Relaxed point defects in YHf2N3 (C2/m)

Each is one defect in a periodic cell, named by the atoms that it adds and removes. Nearby atoms may have rearranged, and its site needn't be the most stable one. Unless it was free, the lattice is the bulk crystal's, which may come from another functional.

One N vacancy (Hf20N29Y10), relaxed in r2SCAN:
59
Lattice="7.5525 0 -5.3697 -0.9469 -4.9026 10.7352 -1.8937 -19.6103 21.4704" pbc="T T T"
N 6.577 -3.313 1.418
Hf 4.723 -3.274 2.688
N 5.605 -4.894 3.931
N 2.86 -3.328 3.942
Hf 3.771 -4.901 5.353
Y 0.946 -3.278 5.368
N 4.756 -9.794 6.81
N 4.69 -6.483 6.807
N 1.946 -4.906 6.804
Hf 5.674 -8.199 8.034
Hf 2.821 -6.532 8.046
Hf 5.644 -11.45 8.072
Hf 2.838 -9.807 8.054
Hf -0.003 -4.891 8.051
N 3.798 -11.389 9.314
N 3.801 -8.21 9.311
N 0.981 -6.485 9.31
Y 4.714 -13.071 10.73
Y 1.893 -11.432 10.718
Hf 4.717 -9.813 10.717
Y 1.864 -8.191 10.743
Y -0.943 -6.531 10.734
N 5.724 -14.713 12.166
N 2.816 -13.13 12.156
N 5.635 -11.383 12.157
N 2.915 -9.799 12.168
N -0.042 -8.204 12.159
Hf 3.767 -14.709 13.427
Hf 3.746 -11.45 13.409
Hf 0.945 -9.798 13.425
Hf 0.969 -13.125 13.461
N 4.735 -16.297 14.651
N 1.828 -14.721 14.681
N -0.927 -13.154 14.714
N 4.742 -13.109 14.657
N 1.932 -11.389 14.696
N -1.018 -9.788 14.682
Y 5.656 -17.975 16.1
Y 2.852 -16.342 16.107
Hf 0.004 -14.689 16.089
Hf 5.63 -14.658 16.061
Y 2.832 -13.07 16.104
Y -0.001 -11.442 16.074
N 3.723 -18.044 17.522
N 0.905 -16.292 17.524
N 0.91 -13.114 17.524
Hf 4.747 -19.588 18.769
Hf 1.895 -17.975 18.797
Hf -0.948 -16.34 18.818
Hf -0.948 -13.091 18.785
N 2.761 -19.621 20.036
N 0.025 -18.036 20.036
N -0.054 -14.684 20.001
Y 3.772 -21.244 21.47
Hf 0.913 -19.576 21.494
N 1.846 -21.195 22.88
N -0.895 -19.627 22.912
Hf -0.018 -21.264 24.15
N -1.867 -21.196 25.42
